Relaxed surfaces of EuPt2Si2 (P4/nmm)

Miller indices refer to the conventional cell with roughly a = 4.3 Å, c = 9.9 Å. A slab's termination, or an adsorbate's site, needn't be the most stable one. Unless it was free, the lattice is the bulk crystal's, which may come from another functional.

A (001) slab (4 Eu, 8 Pt and 8 Si atoms), relaxed in RPBE with the first 12 atoms held:
20
Lattice="6.0656 0 0 0 6.0738 0 0 0 24.2033" pbc="T T F"
Eu 1.516 0 6.58
Eu 4.549 3.037 6.58
Pt 4.549 0 7.731
Pt 1.516 3.037 7.731
Si 0 1.518 8.915
Si 3.033 1.518 8.915
Si 0 4.555 8.915
Si 3.033 4.555 8.915
Pt 1.516 0 10.142
Pt 4.549 3.037 10.142
Eu 4.549 0 11.35
Eu 1.516 3.037 11.35
Si 1.516 0 12.619
Si 4.549 3.037 12.619
Pt 0 1.518 13.891
Pt 3.033 1.518 13.891
Pt 0 4.555 13.891
Pt 3.033 4.555 13.891
Si 4.549 0 15.031
Si 1.516 3.037 15.031

A (001) slab with C added as an adsorbate (1 C, 4 Eu, 8 Pt and 8 Si atoms), relaxed in RPBE with the first 12 atoms held:
21
Lattice="6.0656 0 0 0 6.0738 0 0 0 24.2033" pbc="T T F"
Si 4.549 0 6.68
Si 1.516 3.037 6.68
Pt 0 1.518 7.819
Pt 3.033 1.518 7.819
Pt 0 4.555 7.819
Pt 3.033 4.555 7.819
Si 1.516 0 9.095
Si 4.549 3.037 9.095
Eu 4.549 0 10.353
Eu 1.516 3.037 10.353
Pt 1.516 0 11.562
Pt 4.549 3.037 11.562
Si 0 1.518 12.807
Si 3.033 1.519 12.814
Si 3.033 4.555 12.752
Si 6.065 4.556 12.814
Pt 4.569 0.02 14.026
Pt 1.496 3.018 14.026
C 3.034 4.554 14.656
Eu 1.413 0.103 15.233
Eu 4.654 2.932 15.231

A (001) slab with CH3 added as an adsorbate (1 C, 4 Eu, 3 H, 8 Pt and 8 Si atoms, net moment 0.1 μB), relaxed in RPBE with the first 12 atoms held:
24
Lattice="6.0656 0 0 0 6.0738 0 0 0 24.2033" pbc="T T F"
Eu 1.516 0 6.58
Eu 4.549 3.037 6.58
Pt 4.549 0 7.731
Pt 1.516 3.037 7.731
Si 0 1.518 8.915
Si 3.033 1.518 8.915
Si 0 4.555 8.915
Si 3.033 4.555 8.915
Pt 1.516 0 10.142
Pt 4.549 3.037 10.142
Eu 4.549 0 11.35
Eu 1.516 3.037 11.35
Si 1.516 0.001 12.616
Si 4.547 3.038 12.616
Pt 3.045 1.505 13.903
Pt 6.053 1.509 13.9
Pt 3.043 4.569 13.902
Pt 6.056 4.565 13.9
Si 1.517 3.037 15.015
Si 4.554 6.071 15.114
C 4.572 6.061 17.017
H 5.593 0.171 17.382
H 3.908 0.772 17.404
H 4.23 5.086 17.391
